Relaxed surfaces of USiGa (Imma)

Miller indices refer to the conventional cell with roughly a = 4.2 Å, b = 4.0 Å, c = 14.4 Å. A slab's termination, or an adsorbate's site, needn't be the most stable one. Unless it was free, the lattice is the bulk crystal's, which may come from another functional.

A (011) slab (8 Ga, 8 Si and 8 U atoms), relaxed in RPBE with the first 10 atoms held:
24
Lattice="7.7997 0 0 2.3463 8.2207 0 0 0 22.2976" pbc="T T F"
U 5.227 2.954 10.26
U 6.4 7.065 10.26
Si 6.716 0.312 10.838
Si 7.889 4.422 10.838
Ga 2.322 3.782 11.46
Ga 3.495 7.892 11.46
Ga 2.786 1.431 11.753
Ga 3.96 5.542 11.753
Si 5.019 0.791 12.375
Si 6.192 4.902 12.375
Ga 2.917 3.612 8.112
Ga 4.09 7.722 8.112
Ga 3.582 1.202 8.457
Ga 4.755 5.312 8.457
Si 6.016 0.507 8.583
Si 7.19 4.617 8.583
U 0.712 2.014 9.235
U 1.885 6.125 9.235
U 7.606 2.278 12.871
U 8.78 6.388 12.871
U 4.376 3.196 13.851
U 5.549 7.307 13.851
Si 5.679 0.605 14.599
Si 6.853 4.715 14.599

A (011) slab (8 Ga, 8 Si and 8 U atoms), relaxed in RPBE with the first 12 atoms held:
24
Lattice="7.7997 0 0 2.3463 8.2207 0 0 0 22.2976" pbc="T T F"
Si 5.679 0.605 6.449
Si 6.853 4.715 6.449
U 4.376 3.196 7.197
U 5.549 7.307 7.197
U 7.606 2.278 8.177
U 8.78 6.388 8.177
Si 5.019 0.791 8.673
Si 6.192 4.902 8.673
Ga 2.786 1.431 9.295
Ga 3.96 5.542 9.295
Ga 2.322 3.782 9.588
Ga 3.495 7.892 9.588
Si 6.691 0.315 10.245
Si 7.864 4.426 10.245
U 5.317 2.935 10.772
U 6.49 7.045 10.772
U 0.735 2.009 11.815
U 1.908 6.119 11.815
Si 6.044 0.502 12.504
Ga 3.612 1.196 12.55
Si 7.217 4.612 12.504
Ga 4.785 5.306 12.55
Ga 2.954 3.603 12.906
Ga 4.127 7.713 12.906

A (011) slab with H added as an adsorbate (8 Ga, 1 H, 8 Si and 8 U atoms, net moment 0.1 μB), relaxed in RPBE with the first 12 atoms held:
25
Lattice="7.7997 0 0 2.3463 8.2207 0 0 0 22.2976" pbc="T T F"
Ga 2.917 3.612 6.862
Ga 4.09 7.722 6.862
Ga 3.582 1.202 7.207
Ga 4.755 5.312 7.207
Si 6.016 0.507 7.333
Si 7.19 4.617 7.333
U 0.712 2.014 7.985
U 1.885 6.125 7.985
U 5.227 2.954 9.01
U 6.4 7.065 9.01
Si 6.716 0.312 9.588
Si 7.889 4.422 9.588
Ga 2.417 3.751 9.844
Ga 3.628 7.856 9.778
Ga 2.575 1.505 10.847
Ga 3.778 5.572 10.812
Si 4.934 0.793 11.093
Si 6.168 4.933 11.101
U 7.529 2.173 11.72
U 8.8 6.513 11.71
H 2.858 8.068 12.369
U 4.374 3.22 12.625
U 5.362 7.337 12.622
Si 6.844 4.746 13.329
Si 5.486 0.616 13.364

A (011) slab with H added as an adsorbate (8 Ga, 1 H, 8 Si and 8 U atoms, net moment 0.2 μB), relaxed in RPBE with the first 12 atoms held:
25
Lattice="7.7997 0 0 2.3463 8.2207 0 0 0 22.2976" pbc="T T F"
Ga 2.917 3.612 6.862
Ga 4.09 7.722 6.862
Ga 3.582 1.202 7.207
Ga 4.755 5.312 7.207
Si 6.016 0.507 7.333
Si 7.19 4.617 7.333
U 0.712 2.014 7.985
U 1.885 6.125 7.985
U 5.227 2.954 9.01
U 6.4 7.065 9.01
Si 6.716 0.312 9.588
Si 7.889 4.422 9.588
Ga 2.368 3.689 9.972
Ga 3.589 7.955 9.962
Ga 3.976 5.538 10.299
Si 4.928 0.774 11.114
Ga 2.532 1.504 11.125
Si 6.222 4.936 11.125
U 7.476 2.284 11.658
U 8.861 6.396 11.694
U 4.343 3.366 12.634
U 5.401 7.191 12.658
H 3.476 5.662 12.846
Si 5.604 0.609 13.337
Si 6.882 4.72 13.354

A (011) slab with CO added as an adsorbate (1 C, 8 Ga, 1 O, 8 Si and 8 U atoms, net moment 0.1 μB), relaxed in RPBE with the first 12 atoms held:
26
Lattice="7.7997 0 0 2.3463 8.2207 0 0 0 22.2976" pbc="T T F"
Ga 2.917 3.612 6.862
Ga 4.09 7.722 6.862
Ga 3.582 1.202 7.207
Ga 4.755 5.312 7.207
Si 6.016 0.507 7.333
Si 7.19 4.617 7.333
U 0.712 2.014 7.985
U 1.885 6.125 7.985
U 5.227 2.954 9.01
U 6.4 7.065 9.01
Si 6.716 0.312 9.588
Si 7.889 4.422 9.588
Ga 2.442 3.797 9.904
Ga 3.59 7.813 9.913
Ga 2.578 1.491 10.85
Si 4.971 0.802 11.054
Si 6.111 4.927 11.1
Ga 3.717 5.598 11.125
U 7.543 2.32 11.615
U 8.676 6.397 11.639
U 4.384 3.032 12.799
U 5.586 7.44 12.816
Si 5.843 0.579 13.281
Si 6.855 4.704 13.311
C 3.95 1.229 14.066
O 3.275 0.317 14.745

A (011) slab (8 Ga, 8 Si and 8 U atoms, net moment 5.6 μB), relaxed in RPBE with the first 12 atoms held:
24
Lattice="7.7997 0 0 2.3463 8.2207 0 0 0 22.2976" pbc="T T F"
Ga 2.917 3.612 6.862
Ga 4.09 7.722 6.862
Ga 3.582 1.202 7.207
Ga 4.755 5.312 7.207
Si 6.016 0.507 7.333
Si 7.19 4.617 7.333
U 0.712 2.014 7.985
U 1.885 6.125 7.985
U 5.227 2.954 9.01
U 6.4 7.065 9.01
Si 6.716 0.312 9.588
Si 7.889 4.422 9.588
Ga 2.427 3.742 9.899
Ga 3.605 7.869 9.913
Ga 2.543 1.499 11.01
Ga 3.733 5.6 10.972
Si 4.946 0.794 11.092
Si 6.134 4.932 11.096
U 7.507 2.304 11.639
U 8.714 6.406 11.622
U 4.432 3.181 12.68
U 5.562 7.303 12.712
Si 5.715 0.569 13.311
Si 6.898 4.72 13.318
